Relaxed structures from a DFT study of a free-standing (111) film of 8 cation layers cut from monoclinic (P21/c) Hf0.5Zr0.5O2; Hf and Zr in alternate planes, in-plane lattice relaxed, with areas as cut, bare

They can include metastable forms, forms that only their symmetry keeps from distorting, and reference structures, such as a clean host or a free molecule. Many lattices were held, and may come from another functional. Learned potentials proposed many of the starting structures, and made any amorphous part.

A film (16 Hf, 64 O and 16 Zr atoms), relaxed in r2SCAN+rVV10 with the lattice free:
96
Lattice="7.2143 0.0481 0 -3.051 6.6775 0 0 0 36.1" pbc="T T F"
O -1.049 6.079 6.976
O -0.296 1.248 7.296
O 1.817 5.39 7.255
O 3.481 2.104 7.511
Zr 1.65 1.084 7.932
Zr 5.182 0.707 7.987
Hf -0.064 4.848 8.205
Hf 3.207 4.125 8.272
O 1.302 3.24 8.606
O 5.256 4.14 8.628
O 0.216 6.623 9.131
O 3.156 5.963 9.265
O 5.474 1.673 9.783
O 1.126 0.981 10.006
O 3.281 3.428 10.206
O -0.093 4.411 10.41
Zr 5.275 3.451 10.745
Zr 1.397 2.945 10.859
Hf 6.479 0.285 11.011
Hf -0.413 6.473 11.128
O -2.295 5.487 11.463
O 1.561 6.525 11.646
O -0.423 2.203 11.875
O 2.407 1.535 12.133
O 1.873 3.974 12.586
O 4.672 3.28 12.836
O -0.351 5.601 13.078
O 3.498 6.706 13.263
Zr 1.612 5.71 13.642
Zr -2.236 5.193 13.712
Hf 6.186 2.089 13.928
Hf 2.82 2.566 13.86
O 4.295 1.123 14.304
O 0.936 2.155 14.478
O 3.124 4.507 14.737
O -1.286 3.759 15.001
O -1.769 6.241 15.427
O 1.002 5.545 15.709
O 6.248 1.207 15.892
O 2.874 2.294 16.103
Zr 0.985 1.299 16.481
Zr 4.361 0.839 16.561
Hf -0.849 4.826 16.707
Hf 2.518 4.355 16.785
O 0.626 3.384 17.156
O 4.48 4.482 17.333
O 2.505 0.101 17.586
O 2.26 6.079 17.852
O 4.837 1.887 18.266
O 0.385 1.136 18.552
O 2.584 3.476 18.743
O -0.79 4.563 18.952
Zr 4.536 3.62 19.327
Zr 0.696 3.104 19.409
Hf 5.748 0.462 19.554
Hf -1.146 6.627 19.633
O 4.175 5.702 20.005
O 3.865 0.074 20.185
O 6.05 2.417 20.426
O 1.651 1.678 20.693
O 1.169 4.16 21.119
O 3.93 3.456 21.4
O -1.087 5.755 21.6
O 5.805 0.196 21.804
Zr 0.867 5.885 22.189
Zr 4.24 5.414 22.26
Hf 2.081 2.738 22.404
Hf 5.443 2.265 22.468
O 3.55 1.291 22.844
O 0.199 2.315 23.001
O 2.382 4.682 23.302
O 5.219 3.99 23.535
O -2.525 6.382 23.99
O 0.259 5.709 24.264
O 5.501 1.436 24.43
O 2.127 2.462 24.648
Zr 0.249 1.457 24.987
Zr 3.63 1.018 25.1
Hf -1.555 4.974 25.262
Hf 1.78 4.518 25.372
O -0.076 3.537 25.71
O 3.782 4.535 25.889
O 1.765 0.252 26.129
O 1.631 6.302 26.317
O 3.923 2.001 26.852
O -0.373 1.294 27.007
O 1.81 3.852 27.443
O -1.48 4.711 27.521
Zr 3.845 3.851 27.865
Zr -0.074 3.079 27.956
Hf 4.933 0.588 28.096
Hf 1.249 0.146 28.154
O 3.566 5.916 28.615
O 0.137 6.666 28.772
O 5.24 2.553 28.875
O 0.956 1.855 29.124
